Relaxed structures: amorphous SiO2/HfO2 with an oxide layer of 75% Ta and 25% Rb

Each slab has the added oxide between SiO2 below and HfO2 above. Learned potentials melted, quenched and relaxed it. DFT then relaxed only its middle, for up to 12 steps.

A slab (Hf24O112Rb2Si24Ta6), relaxed in r2SCAN:
168
Lattice="10.5 0 0 0 10.5 0 0 0 29" pbc="T T F"
O 3.506 0.895 5.004
O 6.03 0.002 5.131
O 8.492 1.073 5.232
O 0.724 1.404 5.154
O 3.828 8.836 5.443
Si 4.524 10.298 5.667
Si 2.151 1.126 5.887
Si 9.848 1.529 6.011
O 1.508 7.546 6.004
Si 7.138 0.727 6.077
O 4.62 3.964 6.116
O 7.426 4.479 6.06
O 1.972 4.996 6.213
O 9.909 5.659 6.294
O 9.697 3.078 6.418
Si 2.565 8.672 6.487
O 6.497 2.115 6.647
O 1.912 10.171 6.609
Si 6.124 3.7 6.719
Si 0.924 6.165 6.678
O 2.488 2.455 6.783
Si 3.104 3.962 6.783
Si 8.919 4.444 6.766
O 4.598 0.019 7.305
O 9.974 0.565 7.324
O 7.571 10.186 7.26
O 3.237 8.404 7.961
Si 8.942 10.105 8.142
O 3.309 4.565 8.248
O 0.801 6.593 8.247
O 6.092 4.233 8.262
O 8.658 4.427 8.384
O 9.435 8.549 8.377
Si 4.135 9.627 8.59
O 0.781 3.833 9.023
O 3.151 0.146 9.346
Si 7.334 4.096 9.324
Si 10.365 7.505 9.299
O 8.138 0.039 9.524
Si 2.368 4.038 9.472
O 5.519 9.365 9.486
O 5.541 1.378 9.652
Si 6.555 0.107 10.03
O 3.151 2.732 9.954
O 9.782 6.175 10.045
Si 3.947 1.343 10.111
O 7.936 2.777 10.12
Si 0.23 4.849 10.233
O 6.751 4.971 10.569
O 1.864 5.126 10.637
O 0.43 8.309 10.63
O 9.901 4.064 11.334
O 6.839 0.154 11.619
O 3.888 0.859 11.613
Si 8.717 2.985 11.556
O 4.975 3.507 12.139
Si 6.298 4.431 12.077
O 9.526 1.752 12.166
Si 10.47 8.733 12.193
O 0.481 10.249 12.331
Rb 3.386 7.056 12.36
O 8.896 8.402 12.442
O 1.82 2.071 12.491
O 7.573 3.513 12.589
Si 0.454 1.294 12.812
O 6.152 5.856 12.897
Ta 3.77 2.114 13.074
O 6.04 8.769 13.082
Si 6.346 10.386 13.142
O 8.761 5.826 13.269
Ta 7.437 7.347 13.289
O 0.827 7.992 13.415
O 5.396 1.129 13.533
O 3.303 3.645 14.112
O 0.629 4.384 14.101
O 0.255 1.409 14.441
O 7.326 0.034 14.482
O 3.205 0.959 14.594
Si 2.147 4.537 14.828
Ta 9.626 5.224 14.775
O 2.577 6.043 14.81
O 7.495 7.395 15.034
Si 0.659 8.102 15.066
O 10.188 9.424 15.358
O 10.306 6.777 15.524
Rb 5.117 5.908 15.686
Ta 10.481 0.658 16.12
O 5.345 1.983 16.128
O 8.778 4.164 16.061
O 1.865 8.371 16.091
Ta 6.82 0.736 16.187
O 1.884 3.743 16.223
Ta 3.721 0.759 16.343
O 8.651 1.272 16.29
O 5.214 9.957 16.261
O 1.807 0.538 16.687
O 0.051 2.164 17.744
O 7.169 10.097 17.849
O 3.561 2.092 17.868
O 6.997 2.157 17.937
O 3.679 7.493 17.944
O 10.275 10.061 17.943
Hf 8.783 3.483 18.041
O 6.894 4.667 17.99
O 7.046 7.544 17.995
Hf 1.759 3.502 18.147
O 3.664 4.63 18.061
O 0.039 4.687 18.096
O 0.002 7.565 18.084
Hf 1.863 8.572 18.097
O 3.586 9.997 18.066
Hf 5.318 8.642 18.325
Hf 5.298 3.367 18.369
Hf 8.792 8.583 18.41
Hf 0.043 0.856 19.493
Hf 3.571 6.045 19.507
Hf 7.041 6.019 19.511
Hf 0.069 6.069 19.532
Hf 3.436 0.826 19.597
Hf 7.097 0.85 19.564
O 8.827 1.952 19.641
O 1.856 7.17 19.632
O 1.766 1.979 19.676
O 5.259 1.905 19.783
O 5.315 7.162 19.784
O 8.771 7.161 19.838
O 8.727 4.63 19.875
O 1.826 4.679 19.947
O 1.748 9.915 19.886
O 5.392 9.87 19.935
O 5.32 4.609 20.011
O 8.722 9.886 19.989
O 0.045 0.532 21.637
O 3.54 0.53 21.641
O 7.044 0.531 21.642
O 0.046 5.781 21.633
O 3.531 5.781 21.633
O 7.036 5.78 21.629
O 0.046 3.254 21.835
O 3.543 3.254 21.833
O 7.047 3.255 21.831
O 0.039 8.506 21.828
O 3.539 8.505 21.834
O 7.04 8.505 21.825
Hf 1.794 4.372 22.121
Hf 5.293 4.37 22.115
Hf 8.797 4.369 22.117
Hf 1.789 9.622 22.121
Hf 5.291 9.622 22.125
Hf 8.791 9.622 22.121
Hf 0.045 1.783 23.225
Hf 3.545 1.785 23.224
Hf 7.046 1.788 23.224
Hf 0.039 7.036 23.218
Hf 3.537 7.032 23.218
Hf 7.038 7.035 23.213
O 1.792 0.491 23.596
O 5.294 0.492 23.598
O 8.799 0.492 23.594
O 5.297 2.934 23.644
O 1.79 5.742 23.595
O 5.286 5.741 23.584
O 8.79 5.744 23.585
O 1.786 8.185 23.648
O 5.291 8.182 23.646
O 8.787 8.184 23.645
O 1.796 2.934 23.651
O 8.795 2.935 23.651

A slab (Hf24O112Rb2Si24Ta6), relaxed in r2SCAN:
168
Lattice="10.5 0 0 0 10.5 0 0 0 30" pbc="T T F"
O 4.682 3.587 5.387
O 3.889 1.062 5.471
O 7.399 4.626 5.499
O 5.248 6.187 5.465
O 4.439 8.883 5.561
O 2.062 2.992 5.824
O 0.279 1.008 5.904
Si 5.783 4.693 5.883
Si 3.622 2.554 6.11
O 9.86 3.636 6.075
O 9.553 6.292 6.233
O 8.658 9.953 6.16
Si 5.192 7.603 6.26
Si 4.602 10.347 6.269
O 6.201 0.14 6.436
Si 0.587 2.57 6.396
Si 8.778 4.847 6.4
O 6.732 8.081 6.537
O 0.325 8.695 6.671
Si 10.162 10.208 6.701
Si 7.301 9.563 6.939
Si 10.303 7.266 7.325
O 5.727 4.439 7.475
O 4.367 7.405 7.63
O 3.867 2.398 7.73
O 4.069 10.345 7.814
O 8.222 4.952 7.946
O 1.017 6.368 7.941
O 0.714 2.523 8.012
O 10.142 0.188 8.255
O 7.586 9.566 8.542
Si 6.739 4.906 8.633
O 9.318 7.638 8.569
Si 4.22 1.172 8.756
Si 10.347 1.604 9.023
Si 4.479 6.776 9.103
O 5.979 6.191 9.246
O 8.944 2.353 9.32
O 3.242 5.716 9.253
Si 1.642 5.962 9.379
O 5.69 1.335 9.457
Si 8.501 8.646 9.533
O 6.854 3.898 9.857
O 3.205 0.992 10.003
O 0.966 4.66 10.108
O 4.271 7.886 10.245
O 0.596 1.406 10.411
O 1.331 7.229 10.361
Si 8.137 3.162 10.471
O 9.497 9.466 10.544
O 7.533 7.864 10.587
Si 6.157 1.168 11.027
O 9.071 4.287 11.181
O 6.525 10.134 11.291
O 7.449 2.057 11.438
Si 0.155 4.468 11.52
Si 3.475 0.762 11.597
Si 4.106 8.191 11.823
O 4.862 1.53 11.946
Si 6.96 8.694 11.876
Si 0.706 1.562 12.009
Si 1.312 7.196 11.98
O 3.611 9.706 11.966
Si 9.704 9.463 12.167
O 0.469 3.124 12.369
O 0.553 5.793 12.404
O 2.226 1.282 12.454
O 2.876 7.296 12.466
O 5.6 8.021 12.479
O 10.189 0.45 12.639
O 0.399 8.405 12.566
O 8.283 8.966 12.82
O 7.061 6.521 14.656
Rb 9.763 6.584 15.007
O 1.41 4.781 15.759
O 9.324 9.329 15.999
Ta 6.405 6.069 16.21
O 5.361 4.432 16.347
O 4.944 7.471 16.384
O 8.506 1.79 16.612
O 8.015 4.774 16.608
Rb 1.445 8.835 16.809
O 6.744 9.863 17.11
Ta 8.685 10.462 17.194
O 3.766 2.115 17.52
Ta 1.342 4.68 17.503
Ta 8.533 3.39 17.705
Ta 5.366 8.758 17.695
O 3.819 9.783 17.652
O 0.326 6.202 17.831
O 7.007 7.027 17.78
O 10.489 3.349 17.881
Ta 4.816 3.573 17.933
O 10.349 0.384 17.983
O 3.288 4.892 18.005
O 6.682 2.851 18.164
Hf 3.524 0.799 19.154
O 8.481 4.829 19.347
O 8.246 10.168 19.305
O 5.084 7.626 19.355
O 8.76 2.22 19.538
O 5.303 4.935 19.482
O 5.426 10.24 19.475
O 1.795 10.257 19.51
O 2.018 2.242 19.627
O 1.865 7.567 19.555
Hf 0.237 1.253 19.742
O 4.95 2.262 19.738
O 8.811 7.478 19.679
O 1.648 5.053 19.803
Hf 7.062 6.444 19.786
Hf 6.898 1.256 19.891
Hf 3.439 6.31 19.852
Hf 0.083 6.526 19.921
Hf 8.718 9.094 21.019
Hf 8.754 3.804 21.12
Hf 1.862 9.045 21.09
Hf 1.881 3.61 21.211
Hf 5.193 3.725 21.233
O 6.926 7.97 21.189
Hf 5.194 9.073 21.158
O 6.982 2.695 21.322
O 0.031 2.764 21.252
O 3.557 7.862 21.349
O 0.066 8.068 21.299
O 10.37 0.068 21.379
O 3.559 10.447 21.402
O 3.571 5.251 21.517
O 7.001 5.264 21.527
O 10.216 5.342 21.533
O 6.992 0.035 21.558
O 3.542 2.757 21.762
O 1.726 4.17 23.21
O 5.225 4.17 23.21
O 8.72 4.172 23.213
O 1.735 9.42 23.206
O 5.237 9.42 23.211
O 8.731 9.422 23.207
O 1.728 1.449 23.4
O 5.229 1.448 23.407
O 8.728 1.452 23.404
O 1.729 6.699 23.404
O 5.231 6.699 23.406
O 8.73 6.699 23.405
Hf 3.478 0.335 23.69
Hf 6.979 0.335 23.693
Hf 10.478 0.337 23.686
Hf 3.479 5.586 23.691
Hf 6.979 5.584 23.694
Hf 10.478 5.586 23.693
Hf 1.726 2.921 24.793
Hf 5.225 2.923 24.796
Hf 8.726 2.922 24.797
Hf 1.732 8.173 24.792
Hf 5.234 8.173 24.797
Hf 8.732 8.173 24.794
O 3.473 1.778 25.216
O 6.977 1.775 25.221
O 10.478 1.774 25.217
O 3.474 4.22 25.168
O 6.969 4.217 25.171
O 10.471 4.217 25.167
O 3.481 7.029 25.216
O 6.983 7.025 25.222
O 10.483 7.027 25.22
O 3.483 9.471 25.168
O 6.985 9.469 25.169
O 10.482 9.469 25.159

A slab (Hf24O112Rb2Si24Ta6), relaxed in r2SCAN:
168
Lattice="10.5 0 0 0 10.5 0 0 0 30" pbc="T T F"
O 6.951 3.549 5.387
O 6.337 0.711 5.456
O 8.089 6.135 5.712
O 4.456 2.57 5.757
O 9.718 8.455 5.769
Si 6.037 2.273 5.898
O 7.079 8.586 5.939
O 1.895 8.942 5.921
O 0.237 0.528 6.063
Si 8.378 7.651 6.304
O 2.039 2.406 6.394
Si 7.242 4.876 6.359
O 3.613 6.975 6.448
Si 0.393 9.435 6.362
O 4.548 9.423 6.428
Si 6.135 9.835 6.378
O 5.799 5.492 6.752
Si 3.227 8.515 6.776
O 9.952 2.892 6.885
Si 0.662 1.818 6.97
Si 3.451 2.865 7.013
O 3.433 4.455 7.295
Si 4.321 5.8 7.319
O 6.229 2.314 7.496
O 8.01 4.345 7.703
O 8.595 7.397 7.892
O 6.647 10.227 7.875
O 0.296 9.447 7.976
Si 8.977 3.139 8.167
O 2.76 8.645 8.35
O 3.767 2.085 8.43
Si 6.831 1.205 8.496
O 0.946 1.65 8.58
O 8.358 1.677 8.598
O 4.397 6.359 8.815
Si 1.286 8.733 9.037
O 0.512 7.299 9.214
Si 9.365 7.515 9.356
O 9.855 3.491 9.484
O 5.986 1.535 9.835
Si 4.52 2.268 9.825
Si 0.303 2.248 9.979
O 9.24 9.006 10.031
O 4.514 3.856 10.084
Si 4.727 5.464 10.156
O 6.303 5.633 10.402
O 1.589 9.44 10.448
O 8.735 6.486 10.454
O 9.953 1.057 10.636
O 3.684 1.395 10.887
O 1.248 2.838 11.156
Si 9.341 10.179 11.151
O 3.765 6.073 11.282
Si 7.331 6.473 11.295
O 6.857 8 11.406
O 7.815 10.432 11.613
O 5.17 9.84 11.9
Si 1.457 9.405 12.057
Si 4.062 0.482 12.159
Si 6.7 9.384 12.186
O 10.39 9.742 12.364
O 1.525 5.096 12.542
Si 1.383 3.495 12.647
O 1.742 7.951 12.707
O 2.612 10.386 12.668
O 7.295 5.839 12.794
Ta 2.863 6.457 12.915
O 5.18 4.17 12.969
O 4.785 1.445 13.23
O 2.768 2.987 13.346
O 4.538 7.339 13.51
O 0.173 3.002 13.637
Si 4.359 2.94 13.692
O 7.133 9.247 13.746
Si 6.462 4.842 13.777
O 7.489 3.638 14.126
O 8.58 1.281 14.661
O 2.891 5.989 14.745
Ta 9.205 3.397 14.875
O 9.563 5.093 15.14
O 4.727 3.029 15.214
O 5.873 5.464 15.185
Ta 7.582 10.39 15.213
Ta 4.526 7.11 15.415
Rb 1.854 1.197 15.595
O 5.911 0.399 15.824
O 3.546 8.622 15.921
O 5.994 8.166 16.142
Rb 0.631 6.881 16.345
O 8.502 9.835 16.739
O 9.219 2.941 16.803
Hf 4.9 4.122 16.837
Ta 5.003 9.631 17.028
O 3.15 3.221 17.115
O 4.104 6.085 17.142
O 3.508 0.182 17.424
O 6.563 3.148 17.473
Ta 8.243 3.299 18.38
O 6.1 10.414 18.47
O 9.565 5.018 18.603
O 4.39 8.482 18.648
O 9.646 8.157 18.695
O 1.83 4.987 18.834
Hf 8.24 9.842 18.76
O 1.576 1.321 18.891
O 7.151 5.018 18.88
O 7.122 8.119 18.851
O 1.939 8.341 18.897
O 7.989 1.468 19.007
Hf 2.816 3.05 18.992
Hf 3.153 6.625 19.032
O 4.419 4.366 19.122
Hf 8.44 6.597 19.28
Hf 3.091 10.226 19.345
O 4.154 1.683 19.641
O 9.709 3.06 20.043
O 9.797 10.188 20.101
Hf 5.999 1.16 20.227
Hf 0.409 4.856 20.266
Hf 0.472 8.341 20.295
Hf 5.721 8.387 20.318
Hf 0.29 1.397 20.41
Hf 5.841 4.915 20.388
O 4.578 6.631 20.413
O 9.811 6.578 20.718
O 4.567 10.012 20.711
O 1.687 3.149 20.823
O 6.69 3.067 20.752
O 1.826 6.604 20.778
O 7.153 9.987 20.793
O 7.07 6.594 20.875
O 1.705 10.083 20.864
O 0.597 1.328 22.468
O 5.846 1.328 22.474
O 0.597 4.829 22.469
O 5.846 4.828 22.475
O 0.598 8.327 22.47
O 5.847 8.327 22.474
O 3.124 1.323 22.669
O 8.372 1.323 22.67
O 3.124 4.823 22.668
O 8.373 4.824 22.669
O 3.126 8.323 22.666
O 8.375 8.322 22.67
Hf 2.012 3.073 22.953
Hf 7.261 3.073 22.958
Hf 2.012 6.573 22.952
Hf 7.261 6.573 22.958
Hf 2.013 10.073 22.953
Hf 7.262 10.072 22.959
Hf 4.597 1.322 24.059
Hf 9.85 1.322 24.053
Hf 4.596 4.822 24.058
Hf 9.849 4.823 24.055
Hf 4.597 8.321 24.057
Hf 9.85 8.321 24.056
O 0.644 3.074 24.425
O 5.893 3.075 24.432
O 0.645 6.576 24.427
O 5.893 6.576 24.432
O 0.644 10.077 24.426
O 5.893 10.075 24.431
O 3.452 3.074 24.48
O 8.704 3.073 24.48
O 3.451 6.573 24.48
O 8.704 6.572 24.483
O 3.452 10.072 24.481
O 8.704 10.072 24.482

A slab (Hf24O112Rb2Si24Ta6), relaxed in r2SCAN:
168
Lattice="10.5 0 0 0 10.5 0 0 0 30" pbc="T T F"
O 7.549 8.555 5.32
O 9.002 6.321 5.501
O 10.416 8.448 5.456
O 5.518 10.246 5.664
O 6.22 2.295 5.851
Si 8.935 7.883 5.861
O 3.552 1.296 5.961
O 8.865 1.651 6.044
O 2.024 6.709 6.113
O 2.268 9.375 6.073
O 0.997 1.225 6.19
Si 5.123 1.172 6.341
O 8.237 4.099 6.311
O 0.493 4.634 6.259
Si 1.264 8.144 6.36
Si 6.49 9.203 6.399
Si 9.44 5.14 6.529
Si 2.34 0.419 6.595
Si 7.66 2.62 6.563
Si 10.136 1.412 7.014
Si 1.809 5.321 6.98
O 3.163 4.462 7.282
O 5.609 8.139 7.254
O 7.305 10.165 7.447
O 8.773 8.165 7.469
O 9.89 0.076 7.893
O 0.75 8.021 7.909
O 5.156 1.197 7.979
O 10.246 2.674 8.043
O 9.471 5.821 8.007
O 2.434 0.303 8.205
O 7.465 2.416 8.167
Si 8.641 9.618 8.171
O 1.423 5.681 8.533
O 5.323 3.706 8.679
Si 4.047 4.688 8.674
O 4.529 6.225 8.685
Si 0.167 6.698 8.705
Si 5.025 7.752 8.73
Si 6.013 2.256 8.876
O 3.753 8.69 9.146
Si 2.839 9.979 9.52
Si 10.29 2.837 9.647
O 8.42 9.441 9.741
O 6.261 7.841 9.79
O 1.328 2.549 10.103
O 3.291 4.316 10.056
O 10.319 7.147 10.183
O 9.909 4.289 10.309
O 6.151 1.757 10.395
O 9.284 1.819 10.395
O 1.476 9.675 10.375
O 3.725 0.415 10.493
Si 7.336 8.667 10.671
Si 2.326 3.468 11.012
O 6.496 9.772 11.468
Si 6.357 0.857 11.732
Si 9.831 7.365 11.705
O 8.269 7.817 11.689
O 1.437 4.445 11.941
Si 10.316 4.481 11.893
Si 0.995 9.905 11.915
Si 3.534 0.92 12.018
Si 9.256 1.676 12.026
O 3.092 2.465 12.015
O 10.376 0.52 12.257
O 7.728 1.34 12.434
O 0.324 8.483 12.388
O 9.931 5.939 12.471
O 5.021 0.912 12.681
O 9.711 3.144 12.666
O 2.381 10.431 12.693
O 7.395 5.114 13.288
O 9.162 1.197 14.695
O 1.089 3.199 14.867
O 5.957 3.304 14.964
Ta 6.954 5.046 14.956
O 5.404 6.172 15.041
Ta 9.883 2.589 15.49
Rb 2.383 9.85 15.723
O 8.719 4.077 15.812
O 8.132 6.52 15.809
Rb 7.504 9.57 15.831
O 3.373 1.996 16.191
O 2.925 7.293 16.21
O 3.447 4.528 16.484
Ta 5.088 2.931 16.562
Ta 2.047 3.307 16.556
Ta 4.423 6.5 16.682
Ta 9.633 6.063 16.814
O 0.387 1.802 16.921
O 0.595 4.754 16.991
O 6.01 1.418 17.061
O 10.426 7.704 17.076
O 5.916 4.644 17.154
O 5.485 7.984 17.193
O 1.924 3.068 18.549
O 9.271 5.816 18.621
O 4.566 2.928 18.714
O 4.225 6.157 18.726
O 1.83 10.013 18.654
O 7.107 9.93 18.788
O 9.821 10.049 18.8
O 4.583 10.04 18.947
O 9.872 2.946 19.019
O 7.055 2.971 18.99
O 1.449 6.472 19.045
Hf 0.658 8.382 19
Hf 0.535 1.204 19.053
Hf 5.955 1.164 19.145
O 6.825 6.496 19.051
Hf 0.592 4.633 19.244
Hf 5.92 4.689 19.246
Hf 5.866 8.333 19.154
Hf 3.3 2.957 20.344
Hf 3.188 10.028 20.336
O 2.069 1.299 20.44
Hf 8.45 2.94 20.433
Hf 3.081 6.468 20.377
Hf 8.333 6.457 20.443
Hf 8.488 9.944 20.355
O 2.087 8.315 20.526
O 7.369 1.144 20.646
O 2.088 4.601 20.621
O 9.871 8.094 20.599
O 7.343 8.267 20.698
O 9.902 1.145 20.819
O 4.622 1.293 20.821
O 4.604 4.653 20.833
O 7.345 4.701 20.755
O 4.573 8.101 20.761
O 9.871 4.785 20.866
O 3.474 2.948 22.497
O 8.726 2.952 22.488
O 3.475 6.445 22.497
O 8.726 6.444 22.487
O 3.479 9.945 22.495
O 8.73 9.944 22.487
O 0.754 2.94 22.689
O 6.001 2.944 22.692
O 0.754 6.44 22.691
O 6.003 6.443 22.693
O 0.756 9.94 22.686
O 6.004 9.943 22.688
Hf 4.891 1.192 22.981
Hf 10.144 1.189 22.971
Hf 4.889 4.694 22.982
Hf 10.14 4.69 22.974
Hf 4.892 8.193 22.98
Hf 10.143 8.189 22.972
Hf 2.224 2.939 24.081
Hf 7.479 2.943 24.075
Hf 2.226 6.439 24.081
Hf 7.48 6.441 24.076
Hf 2.226 9.939 24.079
Hf 7.48 9.941 24.073
O 8.774 1.195 24.441
O 8.772 4.695 24.448
O 8.774 8.191 24.443
O 1.079 1.188 24.502
O 3.522 1.193 24.453
O 6.334 1.192 24.502
O 1.078 4.688 24.504
O 3.519 4.694 24.456
O 6.332 4.693 24.506
O 1.079 8.191 24.503
O 3.521 8.192 24.452
O 6.333 8.194 24.503

A slab (Hf24O112Rb2Si24Ta6), relaxed in r2SCAN:
168
Lattice="10.5 0 0 0 10.5 0 0 0 30" pbc="T T F"
O 5.884 4.93 5.44
O 6.747 2.186 5.527
O 7.482 9.965 5.593
O 4.007 6.961 5.725
O 6.456 7.503 5.738
O 4.28 2.982 5.889
O 2.08 8.963 5.933
O 2.395 1.121 6.008
Si 5.82 3.424 6.096
O 1.711 3.65 6.093
O 1.597 6.34 6.062
Si 5.43 6.338 6.168
Si 7.099 0.85 6.393
Si 2.645 7.499 6.414
Si 7.484 8.54 6.404
Si 2.865 2.581 6.529
O 9.919 5.189 6.512
O 8.898 7.745 6.451
Si 1.023 4.974 6.704
Si 1.762 10.338 6.763
O 0.201 0.15 7.093
O 5.765 0.5 7.293
Si 9.241 6.435 7.341
O 8.332 1.097 7.413
O 6.34 3.605 7.637
O 5.428 6.012 7.783
O 7.943 5.783 8.033
O 2.886 7.628 8.019
O 7.07 8.876 7.952
O 3.097 2.569 8.129
Si 9.657 0.679 8.223
O 2.472 10.2 8.207
O 1.308 4.886 8.306
Si 6.574 5.019 8.42
O 10.321 6.966 8.463
Si 6.027 9.979 8.543
Si 3.154 8.936 8.941
O 10.076 2.051 9.017
O 4.735 9.194 9.071
Si 2.953 1.478 9.313
O 9.477 10.007 9.28
Si 0.495 5.762 9.389
O 6.639 0.404 9.702
O 9.911 4.686 9.921
O 4.232 0.962 10.005
O 6.458 4.862 10.01
O 1.78 1.426 10.316
Si 9.722 3.108 10.263
O 2.445 8.773 10.343
O 1.488 6.329 10.502
O 8.181 2.99 10.705
Si 5.658 1.013 10.863
O 10.362 8.219 10.902
Si 9.54 9.598 10.864
O 5.712 2.6 11.082
Si 6.824 3.751 11.174
Si 1.389 7.812 11.19
O 8.088 9.43 11.469
O 10.419 0.213 11.645
O 0.14 2.799 11.565
Si 0.97 1.414 11.774
O 5.78 0.146 12.157
Rb 4.926 7.018 12.449
O 6.801 4.45 12.606
O 1.805 7.897 12.674
O 1.936 1.309 13.026
Ta 7.365 9.926 13.254
O 2.883 5.835 13.914
O 9.118 9.297 13.93
O 4.669 3.975 14.102
O 6.272 8.751 14.063
O 7.596 0.962 14.197
Si 6.25 4.318 14.206
O 2.026 3.409 14.462
Hf 2.101 7.595 14.613
Si 1.837 1.795 14.651
Si 3.233 4.506 14.742
O 3.826 8.559 14.703
O 7.066 3.173 14.949
O 6.625 5.717 14.89
O 1.231 9.355 14.976
O 0.308 1.363 15.073
Rb 9.823 4.172 15.271
Ta 10.057 10.027 15.377
O 2.941 1.334 15.704
O 0.674 6.637 15.688
Ta 5.237 8.866 15.923
O 5.599 0.363 15.956
Ta 7.146 1.627 16.133
O 3.343 4.794 16.301
O 8.483 0.08 16.425
O 7.063 8.401 16.427
O 4.833 7.147 16.659
Hf 6.812 6.412 16.806
O 10.059 8.793 16.899
O 8.519 2.474 17.087
O 5.71 2.521 17.225
O 8.826 5.898 17.297
Hf 4.048 1.069 17.374
O 4.295 9.572 17.52
Ta 0.379 6.849 17.564
O 2.119 7.642 17.844
O 5.682 5.212 17.979
Hf 3.553 5.752 18.063
O 1.222 5.254 18.185
Hf 8.511 9.27 18.251
O 2.388 0.415 18.525
O 7.191 0.435 18.499
O 7.222 7.49 18.681
Hf 8.655 2.045 19.037
O 7.768 4.043 18.98
O 9.74 7.528 19.001
Hf 5.655 3.492 19.087
O 3.74 4.096 19.13
O 9.707 0.138 19.213
Hf 3.094 8.937 19.169
O 4.746 1.605 19.287
O 4.276 7.183 19.346
Ta 8.513 5.785 19.366
O 10.462 2.561 19.506
Hf 1.066 0.798 20.098
Hf 1.296 4.243 20.202
Hf 6.067 0.447 20.273
O 9.932 5.162 20.252
Hf 5.968 7.716 20.301
O 4.728 9.434 20.278
O 7.172 2.197 20.504
O 7.313 9.299 20.584
O 1.906 9.48 20.621
O 2.123 2.379 20.718
O 2.251 5.792 20.708
O 7.171 6.025 20.696
O 0.838 0.627 22.332
O 6.09 0.624 22.335
O 0.835 4.114 22.343
O 6.086 4.114 22.337
O 0.837 7.613 22.332
O 6.088 7.614 22.33
O 3.363 0.617 22.523
O 8.613 0.62 22.531
O 3.359 4.113 22.537
O 8.611 4.117 22.54
O 3.359 7.611 22.521
O 8.61 7.618 22.528
Hf 2.243 2.364 22.823
Hf 7.495 2.368 22.825
Hf 2.243 5.861 22.822
Hf 7.495 5.867 22.819
Hf 2.247 9.365 22.81
Hf 7.498 9.369 22.818
Hf 4.829 0.614 23.914
Hf 10.082 0.618 23.917
Hf 4.83 4.112 23.919
Hf 10.079 4.116 23.926
Hf 4.828 7.611 23.909
Hf 10.079 7.617 23.915
O 0.871 2.364 24.296
O 3.68 2.36 24.349
O 6.119 2.366 24.294
O 0.869 5.869 24.293
O 3.681 5.867 24.345
O 6.119 5.865 24.286
O 8.929 5.872 24.347
O 0.871 9.369 24.277
O 3.68 9.362 24.335
O 6.119 9.365 24.281
O 8.932 9.367 24.346
O 8.931 2.367 24.353
